Computed properties of RbSbTe2 (R-3m)

This crystal was built from RbScTe2 (R-3m; itself a constructed crystal) by replacing Sc by Sb.

Method
r2SCAN: meta-GGA DFT (VASP), gave the structure
HSE06: hybrid DFT (VASP), relaxed for itself

Computing times, on virtual CPUs of a shared Intel Xeon server
Method | k-points | One run
r2SCAN (VASP) | 8×8×8 | not given
MS2 (GPAW) | 8×8×8 | 14 min on 2 CPUs
HLE17 (VASP) | 8×8×8 | not given
DD-PBE0 (VASP) | 4×4×4 | not given
HSE06 (VASP) | 4×4×4 | not given
One run is the wall time to compute the 4-atom cell from scratch, at fixed geometry with those k-points, plus any analysis of its bands, orbitals and charges, which differs between methods. One run of DD-PBE0 (VASP) leaves out the run for its permittivity. Semilocal runs correct the energies, forces and stresses of HSE06 (VASP) for a coarse k-mesh, and a single run's time leaves them out.

Spin-orbit coupling is left out of the gap, though the crystal holds Sb and Te. A mobility here is the drift mobility that phonons alone allow, with no impurities, defects or alloy disorder; a Hall mobility can be 0.6 to 2 times that. It is from the Boltzmann equation at the r2SCAN geometry, with bands fitted to a separate HSE06 run and spin–orbit coupling added. The phonons and couplings are PBEsol's, as the program for them takes no meta-GGA. The phonons are adjusted to match the speeds of sound and zone-centre vibrations of r2SCAN (VASP), and PBEsol's permittivity is lowered by a rule tuned to measured ones. In tests with r2SCAN the mobility was 0.7 to 1.2 times the highest measured one for the purest crystals (Si, Ge, GaAs and InP). Across 33 crystals this ratio was typically 1.3, as it was with PBEsol, and between 0.8 and 5 in four cases out of five. A change of under about 10% can be numerical. The HSE06 k-mesh is coarse, which can put its gap about 0.05 eV off.

Structure
The crystal is trigonal (R-3m). Its primitive cell in extended XYZ format, in Å:
4
Lattice="-4.5088 0 0 2.2544 -3.9047 0 2.2544 1.3016 8.5752" pbc="T T T"
Sb 2.254 -1.302 4.288
Rb 0 0 0
Te 0 0 5.99
Te 0 -2.603 2.586

Stability
At 0 K, r2SCAN finds no imaginary vibration at the zone centre.

Properties
Method | Band gap (eV) | Formation energy (eV/atom) | Volume per atom (Å³) | Electron mobility at 300 K (mean over directions), in cm²/(V s)
r2SCAN | 0.92 | −0.611 | 37.74 | 201.3
HSE06 | 1.12 | −0.559 | 37.30 | n/a

In r2SCAN the gap is indirect; the valence edge is mainly Te p; the conduction edge is mainly Sb p and Te s. LDA in the program GPAW disagrees on the band gap, giving 0.63 eV.